Relaxed structures: InAs/InAs0.8125Sb0.1875 on InAs(001)

Each layer is strained to the substrate's lattice, and an alloy is one quasirandom cell.

A superlattice of the two layers (As44In48Sb4), relaxed in r2SCAN:
96
Lattice="8.6069 0 0 0 8.6069 0 0 0 37.0377" pbc="T T T"
In 0 0.006 0.752
In 4.304 0.088 0.797
In 4.303 4.216 0.797
In 0 4.298 0.752
As 2.14 0.019 2.301
As 6.467 0.019 2.301
As 2.14 4.284 2.301
As 6.467 4.284 2.301
In 2.133 2.152 3.847
In 6.474 2.152 3.847
In 2.157 6.455 3.806
In 6.45 6.455 3.806
As 4.303 2.152 5.347
As 0 6.455 5.331
As 4.303 6.455 5.34
As 0 2.152 5.383
In 0 4.317 6.879
In 4.303 4.305 6.871
In 0 8.593 6.879
In 4.303 8.605 6.871
As 2.153 4.307 8.399
As 6.453 4.307 8.399
As 2.153 8.604 8.399
As 6.453 8.604 8.399
In 2.151 2.152 9.921
In 6.456 2.152 9.921
In 2.152 6.455 9.925
In 6.454 6.455 9.925
As 0 2.152 11.449
As 4.303 2.152 11.446
As 0 6.455 11.449
As 4.303 6.455 11.444
In 0 -0.001 12.975
In 0 4.304 12.975
In 4.303 4.307 12.968
In 4.303 8.604 12.968
As 2.156 4.309 14.495
As 6.451 4.309 14.495
As 2.156 8.601 14.495
As 6.451 8.601 14.495
In 2.168 2.152 16.009
In 6.439 2.152 16.009
In 2.154 6.455 16.03
In 6.453 6.455 16.03
As 0 2.152 17.503
As 4.303 2.152 17.555
As 0 6.455 17.559
As 4.303 6.455 17.562
In 0 0.029 19.051
In 4.303 0.001 19.085
In 0 4.275 19.051
In 4.303 4.302 19.085
As 2.138 0.026 20.594
As 6.469 0.026 20.594
As 2.138 4.278 20.594
As 6.469 4.278 20.594
In 2.074 6.455 22.071
In 6.533 6.455 22.071
In 2.161 2.152 22.168
In 6.446 2.152 22.168
As 0 2.152 23.677
As 4.303 2.152 23.73
As 0 6.455 23.671
Sb 4.303 6.455 23.718
In 0 0.002 25.198
In 0 4.302 25.198
In 4.303 0.084 25.356
In 4.303 4.22 25.356
As 2.096 0.013 26.803
As 6.511 0.013 26.803
As 2.096 4.29 26.803
As 6.511 4.29 26.803
In 2.05 2.152 28.341
In 6.557 2.152 28.341
In 2.063 6.455 28.324
In 6.544 6.455 28.324
As 0 2.152 29.96
Sb 4.303 2.152 29.971
As 0 6.455 29.96
Sb 4.303 6.455 29.972
In 0 0.013 31.493
In 0 4.29 31.493
In 4.304 -0.001 31.711
In 4.304 4.304 31.711
As 2.085 0.021 33.127
As 6.522 0.021 33.127
As 2.085 4.283 33.127
As 6.522 4.283 33.127
In 2.033 6.455 34.614
In 6.574 6.455 34.614
In 2.121 2.152 34.698
In 6.486 2.152 34.698
As 4.304 2.152 36.204
Sb 4.304 6.455 36.203
As 0 2.152 36.261
As 0 6.455 36.267
